Relaxed surfaces of RbScO2 (P212121)

Miller indices refer to the conventional cell with roughly a = 6.0 Å, b = 6.0 Å, c = 8.4 Å. A slab's termination, or an adsorbate's site, needn't be the most stable one. Unless it was free, the lattice is the bulk crystal's, which may come from another functional.

A (101) slab (24 O, 12 Rb and 12 Sc atoms), relaxed in r2SCAN with the first 16 atoms held:
48
Lattice="5.9827 0 0 0 10.3289 0 0 0 29.5447" pbc="T T F"
O 3.314 7.09 12.826
Sc 1.645 6.026 12.858
Sc 4.338 0.792 12.955
O 5.66 2.26 13.064
O 2.18 4.154 13.21
O 5.171 9.548 13.824
O 2.669 1.113 13.97
Sc 1.346 2.581 14.079
O 0.322 6.612 14.208
Sc 4.636 7.676 14.176
Rb 4.409 4.356 15.192
Rb 1.573 9.312 15.485
O 3.803 7.374 15.948
O 0.812 2.865 15.962
Rb 4.565 0.928 16.425
Rb 1.418 5.883 16.719
O 3.226 0.531 8
Sc 1.728 9.696 8.139
Sc 4.398 4.367 8.229
O 5.632 5.798 8.255
O 2.116 7.942 8.734
O 2.745 4.814 9.05
Sc 1.337 6.187 9.21
O 0.322 0.017 9.254
O 5.04 2.899 9.26
Sc 4.583 0.977 9.353
Rb 4.469 7.87 10.213
Rb 1.62 2.599 10.45
O 3.789 0.468 11.072
O 0.794 6.282 11.09
Rb 4.595 4.472 11.678
Rb 1.423 9.36 11.814
Sc 1.666 2.601 17.731
O 3.283 3.741 17.683
Sc 4.361 7.659 17.845
O 5.691 9.113 17.962
O 2.228 0.744 18.121
O 5.173 6.142 18.851
O 2.762 8.023 18.957
Sc 1.379 9.49 19.019
O 0.335 3.167 19.081
Sc 4.607 4.216 19.12
Rb 4.48 0.981 19.906
Rb 1.738 5.668 20.167
O 3.71 3.793 20.755
O 0.775 9.88 20.801
Rb 4.791 7.947 21.089
Rb 1.475 2.215 21.411

A (011) slab (24 O, 12 Rb and 12 Sc atoms), relaxed in r2SCAN with the first 16 atoms held:
48
Lattice="5.9807 0 0 0 10.3301 0 0 0 29.4894" pbc="T T F"
O 4.669 2.456 12.843
Sc 5.921 8.566 12.827
Sc 3.05 3.574 13.071
O 0.701 0.029 13.176
O 1.311 7.179 13.157
O 3.692 5.233 13.939
Sc 0.06 1.688 14.044
O 4.302 8.413 13.958
O 1.679 2.806 14.272
Sc 2.931 7.026 14.288
Rb 0.18 5.167 15.33
Rb 2.81 0.092 15.457
O 5.279 1.427 15.852
O 2.289 7.3 16.14
Rb 5.801 8.635 16.535
Rb 3.17 3.56 16.662
O 4.551 9.178 8.035
Sc 0.02 4.933 8.106
O 1.291 3.528 8.31
Sc 3.077 10.323 8.315
O 0.653 6.611 8.696
O 4.388 4.623 9.064
Sc 5.979 8.424 9.164
O 3.538 1.53 9.348
O 1.631 9.538 9.278
Sc 2.897 3.399 9.457
Rb 0.145 1.585 10.367
Rb 2.896 6.862 10.372
O 5.249 8.364 10.978
O 2.282 3.854 11.26
Rb 5.829 5.16 11.692
Rb 3.161 0.037 11.863
Sc 5.98 1.67 17.692
O 4.601 5.882 17.793
O 1.382 0.267 17.92
Sc 3.009 7.028 17.979
O 0.727 3.469 18.082
O 4.422 1.436 18.889
Sc 0.012 5.103 19.008
O 3.645 8.598 19.032
Sc 2.922 0.154 19.218
O 1.635 6.29 19.209
Rb 0.304 8.802 20.014
Rb 2.794 3.427 20.16
O 5.208 4.725 20.726
O 2.118 0.591 20.891
Rb 5.74 2.001 21.326
Rb 3.439 6.743 21.283

A (100) slab (16 O, 8 Rb and 8 Sc atoms), relaxed in r2SCAN with the first 14 atoms held:
32
Lattice="5.9827 0 0 0 8.4213 0 0 0 27.4938" pbc="T T F"
O 3.314 1.9 11.55
Rb 4.565 7.381 12.072
Sc 1.645 1.051 12.192
Sc 4.636 3.16 12.311
Rb 1.573 5.251 12.432
O 0.322 2.311 12.953
O 2.18 8.15 13.563
O 3.803 3.939 13.931
O 5.66 6.522 14.541
Rb 4.409 1.04 15.062
Sc 1.346 7.371 15.182
Sc 4.338 5.261 15.302
Rb 1.418 3.17 15.422
O 2.669 6.11 15.944
O 4.26 3.424 8.419
O 5.282 6.631 8.695
Rb 1.186 3.211 8.972
Rb 4.138 0.923 9.084
Sc 1.011 7.062 9.33
Sc 4.204 5.032 9.359
O 2.307 5.711 9.715
O 0.934 0.183 10.499
O 5.082 4.698 11.139
O 0.9 0.487 16.354
O 5.048 4.394 16.995
O 3.676 1.5 17.778
Sc 1.778 0.822 18.134
Sc 4.972 2.851 18.164
Rb 1.844 5.134 18.41
Rb 4.797 7.422 18.522
O 0.701 2.42 18.799
O 1.723 7.634 19.075

A (010) slab (16 O, 8 Rb and 8 Sc atoms), relaxed in r2SCAN with the first 14 atoms held:
32
Lattice="5.9807 0 0 0 8.4213 0 0 0 27.2205" pbc="T T F"
O 1.311 8.15 11.431
Sc 5.921 1.051 11.965
Rb 0.18 5.251 12.037
Rb 3.17 3.17 12.192
Sc 2.931 7.371 12.264
O 4.302 0.271 12.799
O 0.701 2.311 13.288
O 2.289 6.522 13.933
O 4.669 4.482 14.422
Sc 0.06 3.16 14.957
Rb 5.801 7.381 15.028
Rb 2.81 1.04 15.184
Sc 3.05 5.261 15.255
O 1.679 3.939 15.79
O 2.689 6.945 8.378
Rb 0.031 7.281 8.61
O 4.998 4.736 8.667
Sc 0.141 3.296 9.043
Sc 3.199 5.396 9.299
Rb 2.896 0.957 9.361
O 1.899 3.806 9.531
O 5.401 1.928 10.218
O 3.625 5.901 11.177
O 5.346 1.69 16.043
O 3.57 6.139 17.003
O 1.091 8.017 17.69
Sc 5.772 1.185 17.922
Rb 0.094 5.168 17.86
Sc 2.849 7.507 18.177
O 3.973 0.525 18.554
Rb 2.96 3.07 18.611
O 0.301 2.734 18.842
